Relaxed point defects in FeCrSi2Co4 (P4/mmm)

Each is one defect in a periodic cell, named by the atoms that it adds and removes. Nearby atoms may have rearranged, and its site needn't be the most stable one. Unless it was free, the lattice is the bulk crystal's, which may come from another functional.

Cu in place of one Cr atom (Co32Cr7CuFe8Si16, net moment 76.2 μB), relaxed in r2SCAN:
64
Lattice="0 7.9039 -5.5998 7.9039 0 -5.5998 0 -7.9039 -5.5998" pbc="T T T"
Cr 5.932 -1.974 -13.998
Si 7.903 -0.003 -13.998
Co 5.934 -3.95 -12.574
Co 3.955 -1.972 -12.574
Co 1.98 0.004 -12.571
Co 5.93 0.003 -12.574
Co 3.954 1.978 -12.571
Co 7.899 1.979 -12.575
Co 5.93 3.954 -12.573
Si 5.932 -5.926 -11.198
Si 1.98 -1.974 -11.198
Si 5.932 -1.974 -11.198
Fe 0.007 0.006 -11.19
Fe 3.953 0.006 -11.19
Si 1.98 1.978 -11.199
Si 5.932 1.978 -11.198
Fe 3.952 3.951 -11.19
Si 5.932 5.93 -11.198
Co 7.899 -5.925 -9.821
Co 5.93 -3.95 -9.823
Co 3.955 -1.976 -9.823
Co 1.98 -0.007 -9.822
Co 5.934 0.003 -9.823
Co 3.965 1.978 -9.822
Co 5.934 3.954 -9.823
Si 3.954 -7.901 -8.398
Cr 1.98 -5.926 -8.398
Cr 5.929 -5.926 -8.398
Si 0.005 -3.951 -8.398
Si 3.955 -3.951 -8.398
Si 7.903 -3.944 -8.398
Cr 1.98 -1.976 -8.398
Cr 5.932 -1.974 -8.398
Si 3.961 -0.003 -8.398
Cu 1.98 1.978 -8.398
Cr 5.934 1.978 -8.398
Si 3.961 3.959 -8.398
Co 0.006 -5.926 -6.971
Co 1.98 -3.952 -6.971
Co 0.004 -1.976 -6.974
Co 3.955 -1.976 -6.974
Co 1.98 -0.007 -6.975
Co 5.934 0.003 -6.973
Co 3.964 1.978 -6.975
Co 1.98 3.963 -6.975
Co 0.004 5.932 -6.973
Fe 0.007 -3.953 -5.591
Si 1.98 -1.974 -5.598
Fe 0.007 0.006 -5.607
Fe 3.953 0.006 -5.606
Si 1.98 1.978 -5.597
Fe 0.007 3.951 -5.606
Fe 3.952 3.951 -5.606
Co 1.98 -3.94 -4.222
Co 0.004 -1.971 -4.223
Co 3.955 -1.972 -4.223
Co 1.98 0.004 -4.226
Co 5.93 0.003 -4.223
Co 0.006 1.978 -4.226
Co 3.954 1.978 -4.226
Co 1.98 3.952 -4.226
Co 0.004 5.928 -4.223
Cr 1.98 -1.972 -2.798
Si 0.005 0.003 -2.799

Cu in place of one Fe atom (Co32Cr8CuFe7Si16, net moment 73.6 μB), relaxed in r2SCAN:
64
Lattice="0 7.9039 -5.5998 7.9039 0 -5.5998 0 -7.9039 -5.5998" pbc="T T T"
Cr 5.929 -1.977 -13.998
Si 3.956 0.002 -13.998
Co 5.929 -3.952 -12.572
Co 3.953 -1.977 -12.572
Co 2.014 0.002 -12.611
Co 5.933 0.002 -12.576
Co 3.953 1.981 -12.572
Co 5.929 3.957 -12.571
Si 5.959 -5.953 -11.198
Fe 3.956 -3.95 -11.198
Si 5.934 -1.972 -11.198
Si 1.953 -1.946 -11.198
Cu 0.004 0.002 -11.198
Fe 3.949 0.002 -11.198
Si 1.952 1.951 -11.198
Si 5.934 1.976 -11.198
Fe 3.956 3.954 -11.198
Si 5.959 5.958 -11.198
Co 5.929 -3.952 -9.825
Co 3.953 -1.977 -9.825
Co 2.014 0.002 -9.785
Co 5.933 0.002 -9.821
Co 3.953 1.981 -9.825
Co 5.929 3.957 -9.825
Cr 1.983 -5.923 -8.398
Cr 5.929 -5.923 -8.398
Si 0.004 -3.95 -8.398
Si 3.956 -3.95 -8.398
Cr 1.983 -1.977 -8.398
Cr 5.929 -1.976 -8.398
Si 0.004 0.002 -8.431
Si 3.956 0.002 -8.398
Cr 1.983 1.981 -8.398
Cr 5.929 1.981 -8.399
Si 0.004 3.954 -8.398
Si 3.956 3.954 -8.398
Cr 1.983 5.927 -8.399
Co 0.004 -5.892 -7.012
Co 1.983 -3.952 -6.972
Co 0.004 -1.972 -6.976
Co 3.958 -1.977 -6.972
Co 1.979 0.002 -6.976
Co 5.898 0.002 -7.011
Co 0.004 1.977 -6.976
Co 3.958 1.981 -6.972
Co 1.983 3.957 -6.972
Co 0.004 5.896 -7.011
Fe 0.004 -3.956 -5.598
Si 1.978 -1.972 -5.598
Fe 0.004 0.002 -5.598
Fe 3.962 0.002 -5.598
Si 1.978 1.976 -5.598
Fe 0.004 3.961 -5.598
Co 0.004 -5.892 -4.185
Co 1.983 -3.952 -4.225
Co 0.004 -1.972 -4.221
Co 3.958 -1.977 -4.225
Co 1.978 0.002 -4.221
Co 5.898 0.002 -4.185
Co 0.004 1.977 -4.221
Co 3.958 1.981 -4.225
Co 1.983 3.957 -4.225
Co 0.004 5.896 -4.185
Si 0.004 0.002 -2.765

Cu in place of one Co atom (Co31Cr8CuFe8Si16, net moment 80.8 μB), relaxed in r2SCAN:
64
Lattice="0 7.9039 -5.5998 7.9039 0 -5.5998 0 -7.9039 -5.5998" pbc="T T T"
Cr 5.93 -1.969 -14.001
Si 3.958 0 -14
Cr 5.915 1.978 -13.976
Co 5.93 -3.947 -12.576
Co 3.956 -1.974 -12.572
Co 1.982 0 -12.576
Co 5.934 0 -12.566
Co 3.961 1.978 -12.573
Co 5.933 3.956 -12.566
Fe 3.957 -3.948 -11.197
Si 1.985 -1.974 -11.196
Si 5.927 -1.973 -11.196
Fe 3.955 0 -11.196
Si 5.931 1.978 -11.19
Fe 3.955 3.956 -11.196
Si 5.927 5.93 -11.196
Co 5.949 -3.959 -9.833
Co 3.956 -1.974 -9.826
Co 1.962 0.012 -9.833
Co 5.93 0.001 -9.823
Co 3.954 1.978 -9.828
Co 5.93 3.955 -9.823
Cr 1.98 -5.926 -8.4
Si 3.958 -3.947 -8.4
Cr 1.982 -1.969 -8.401
Cr 5.93 -1.979 -8.401
Si 0.004 -0.044 -8.362
Si 3.954 0 -8.4
Cr 1.997 1.978 -8.376
Cr 5.932 1.978 -8.4
Si 0.004 4 -8.362
Si 3.954 3.957 -8.4
Cr 1.982 5.925 -8.401
Co 0.004 -5.926 -6.955
Co 1.982 -3.947 -6.976
Co 0.004 -1.976 -6.967
Co 3.956 -1.974 -6.972
Co 1.978 0 -6.966
Co 5.93 0 -6.976
Co 0.004 1.978 -6.966
Co 3.95 1.978 -6.974
Co 1.978 3.956 -6.966
Co 0.004 5.932 -6.967
Si 2.02 -5.926 -5.635
Fe 0.004 -3.921 -5.628
Si 1.985 -1.973 -5.596
Fe 0.004 0.004 -5.59
Fe 3.957 0 -5.596
Si 1.98 1.978 -5.591
Si 5.892 1.978 -5.636
Fe 0.004 3.953 -5.59
Cu 0.004 -5.926 -4.221
Co 1.962 -3.96 -4.233
Co 0.004 -1.975 -4.227
Co 3.956 -1.974 -4.226
Co 1.981 0.001 -4.223
Co 5.95 0.012 -4.233
Co 0.004 1.978 -4.221
Co 3.957 1.978 -4.228
Co 1.981 3.955 -4.223
Co 0.004 5.931 -4.227
Si 0.004 0.004 -2.804
Si 0.004 3.953 -2.804
Fe 0.004 -0.027 -0.029

Cu in place of one Si atom (Co32Cr8CuFe8Si15, net moment 77 μB), relaxed in r2SCAN:
64
Lattice="0 7.9039 -5.5998 7.9039 0 -5.5998 0 -7.9039 -5.5998" pbc="T T T"
Si 7.9 -0.004 -14.001
Co 5.927 -3.952 -12.573
Co 3.952 -1.976 -12.573
Co 5.928 0 -12.573
Co 4.004 1.976 -12.607
Co 5.928 3.952 -12.573
Si 5.928 -1.976 -11.2
Fe 3.921 0.031 -11.2
Si 5.945 1.976 -11.2
Co 7.852 -5.928 -9.792
Co 5.927 -3.952 -9.826
Co 3.952 -1.976 -9.826
Co 1.976 -0.052 -9.792
Co 5.928 0 -9.826
Co 4.004 1.976 -9.792
Co 5.928 3.952 -9.826
Cr 1.976 1.976 -8.458
Cr 5.928 -5.928 -8.4
Si 3.956 -3.948 -8.399
Si 7.9 -3.948 -8.401
Cr 1.976 -1.976 -8.4
Cr 5.928 -1.976 -8.4
Si 3.956 -0.004 -8.401
Si 7.9 -0.004 -8.399
Cr 5.928 1.976 -8.4
Si 3.956 3.956 -8.401
Si 7.9 3.956 -8.399
Cr 5.928 5.928 -8.4
Si 3.956 7.9 -8.399
Cr 1.976 -5.928 -8.341
Co 1.976 -3.9 -7.007
Co 0 -1.976 -6.973
Co 3.952 -1.976 -6.973
Co 1.976 0.007 -6.981
Co 5.927 0 -6.973
Co 0.007 1.976 -6.981
Co 3.945 1.976 -6.981
Co 7.852 1.976 -7.007
Co 1.976 3.945 -6.981
Co 0 5.927 -6.973
Co 1.976 7.852 -7.007
Fe 0.031 -7.873 -5.6
Cu 1.976 -5.928 -5.6
Fe 0.031 -3.983 -5.6
Fe 3.921 -3.983 -5.6
Si 1.976 -1.958 -5.6
Si 5.928 -1.976 -5.6
Fe 0.001 0.001 -5.6
Fe 3.951 0.001 -5.6
Si 1.976 1.976 -5.6
Si 5.91 1.976 -5.6
Fe 0.001 3.951 -5.6
Fe 3.951 3.951 -5.6
Si 1.976 5.91 -5.6
Co 1.976 -3.9 -4.192
Co 0 -1.976 -4.226
Co 3.952 -1.976 -4.226
Co 1.976 0.007 -4.219
Co 5.927 0 -4.226
Co 0.007 1.976 -4.219
Co 3.945 1.976 -4.219
Co 1.976 3.945 -4.219
Co 0 5.927 -4.226
Cr 1.976 -1.976 -2.8
